Relaxed structures: Pbca PdSe2(001) on R-3m CuCrO2(1-102)

1 cell of PdSe2(001) on 2 of CuCrO2(1-102), with [100] along [11-20]; the film is strained by +2.8% and +1.0% in the plane and −3.9% along its normal. The learned potential PET-MAD placed the film on the substrate, for up to three pairs of terminations. DFT then relaxed up to 6 Å on each side of the interface, with the rest of the substrate held and the rest of the film rigid, and the same atoms of each slab alone.

The interface (16 Cr, 16 Cu, 32 O, 12 Pd and 24 Se atoms), relaxed in r2SCAN+rVV10:
100
Lattice="5.9385 0 0 0 5.962 0 0 0 53.76" pbc="T T F"
O 0.002 3.904 6.807
O 2.971 3.904 6.807
Cr 1.486 2.896 7.396
Cr 4.455 2.896 7.396
Cu 0.001 5.671 7.377
Cu 2.971 5.671 7.377
O 2.968 1.534 7.771
O 5.937 1.534 7.771
O 1.485 3.154 9.313
O 4.454 3.154 9.313
Cr 2.968 1.928 9.754
Cr 5.938 1.928 9.754
Cu 1.486 4.929 9.806
Cu 4.455 4.929 9.806
O 1.484 0.74 10.287
O 4.453 0.74 10.287
O 0 2.414 11.698
O 2.969 2.414 11.698
Cr 1.485 1.199 12.213
Cr 4.454 1.199 12.213
Cu 0 4.18 12.213
Cu 2.969 4.18 12.213
O 0 5.946 12.727
O 2.969 5.946 12.727
O 1.485 1.718 14.13
O 4.454 1.718 14.13
Cr 0 0.502 14.644
Cr 2.969 0.502 14.644
Cu 1.485 3.484 14.644
Cu 4.454 3.484 14.644
O 1.485 5.25 15.159
O 4.454 5.25 15.159
O 0 1.021 16.561
O 2.969 1.021 16.561
Cu 0 2.787 17.076
Cu 2.969 2.787 17.076
Cr 1.485 5.768 17.076
Cr 4.454 5.768 17.076
O 0 4.553 17.591
O 2.969 4.553 17.591
O 1.485 0.324 18.993
O 4.454 0.324 18.993
Cu 1.485 2.09 19.508
Cu 4.454 2.09 19.508
Cr 0 5.071 19.508
Cr 2.969 5.071 19.508
O 1.485 3.858 20.029
O 4.454 3.857 20.023
O 2.972 5.545 21.438
O 5.938 5.548 21.437
Cu 0.003 1.345 21.956
Cu 2.967 1.341 21.952
Cr 1.482 4.343 21.963
Cr 4.459 4.334 21.957
O 0.008 3.119 22.438
O 2.966 3.118 22.427
O 4.456 4.749 23.898
O 1.482 4.767 23.921
Cu 1.476 0.595 24.318
Cu 4.453 0.574 24.287
Cr 2.958 3.461 24.324
Cr 0.005 3.474 24.367
O 4.437 2.333 24.723
O 1.501 2.337 24.791
Se 3.901 0.37 26.915
Se 5.515 3.402 26.968
Pd 0.247 1.102 27.612
Pd 3.236 4.096 27.621
Se 2.518 1.823 28.295
Se 0.97 4.837 28.307
Se 5.477 1.813 30.661
Se 3.882 4.793 30.657
Pd 3.193 1.1 31.341
Pd 0.224 4.078 31.338
Se 0.91 0.404 32.021
Se 2.508 3.389 32.02
Se 3.884 0.396 34.37
Se 5.478 3.38 34.37
Pd 0.228 1.096 35.056
Pd 3.194 4.073 35.051
Se 2.511 1.786 35.741
Se 0.913 4.77 35.739
Se 5.474 1.795 38.095
Se 3.883 4.778 38.095
Pd 3.193 1.1 38.784
Pd 0.224 4.078 38.781
Se 0.91 0.404 39.463
Se 2.508 3.389 39.463
Se 3.884 0.396 41.813
Se 5.478 3.38 41.812
Pd 0.228 1.096 42.498
Pd 3.194 4.073 42.493
Se 2.515 1.797 43.158
Se 0.909 4.779 43.157
Se 5.487 1.758 45.539
Se 3.88 4.742 45.541
Pd 3.174 1.067 46.151
Pd 0.252 4.046 46.152
Se 0.911 0.344 46.896
Se 2.517 3.328 46.894

The strained slab of Pbca PdSe2(001) alone (12 Pd and 24 Se atoms), relaxed in r2SCAN+rVV10:
36
Lattice="5.9385 0 0 0 5.962 0 0 0 33.6" pbc="T T F"
Se 3.897 0.351 6.828
Se 5.472 3.332 6.829
Pd 0.21 1.082 7.572
Pd 3.221 4.063 7.572
Se 2.517 1.783 8.172
Se 0.914 4.764 8.173
Se 5.476 1.819 10.542
Se 3.879 4.802 10.541
Pd 3.192 1.109 11.22
Pd 0.224 4.087 11.217
Se 0.909 0.413 11.9
Se 2.507 3.398 11.899
Se 3.883 0.405 14.25
Se 5.477 3.389 14.249
Pd 0.227 1.105 14.935
Pd 3.193 4.082 14.93
Se 2.51 1.795 15.62
Se 0.912 4.779 15.619
Se 5.473 1.804 17.974
Se 3.882 4.787 17.974
Pd 3.192 1.109 18.663
Pd 0.224 4.087 18.66
Se 0.909 0.413 19.343
Se 2.507 3.398 19.342
Se 3.883 0.405 21.692
Se 5.477 3.389 21.691
Pd 0.227 1.105 22.377
Pd 3.193 4.082 22.373
Se 2.514 1.806 23.037
Se 0.908 4.788 23.036
Se 5.486 1.767 25.419
Se 3.88 4.751 25.42
Pd 3.174 1.076 26.031
Pd 0.251 4.055 26.031
Se 0.91 0.353 26.775
Se 2.516 3.337 26.773
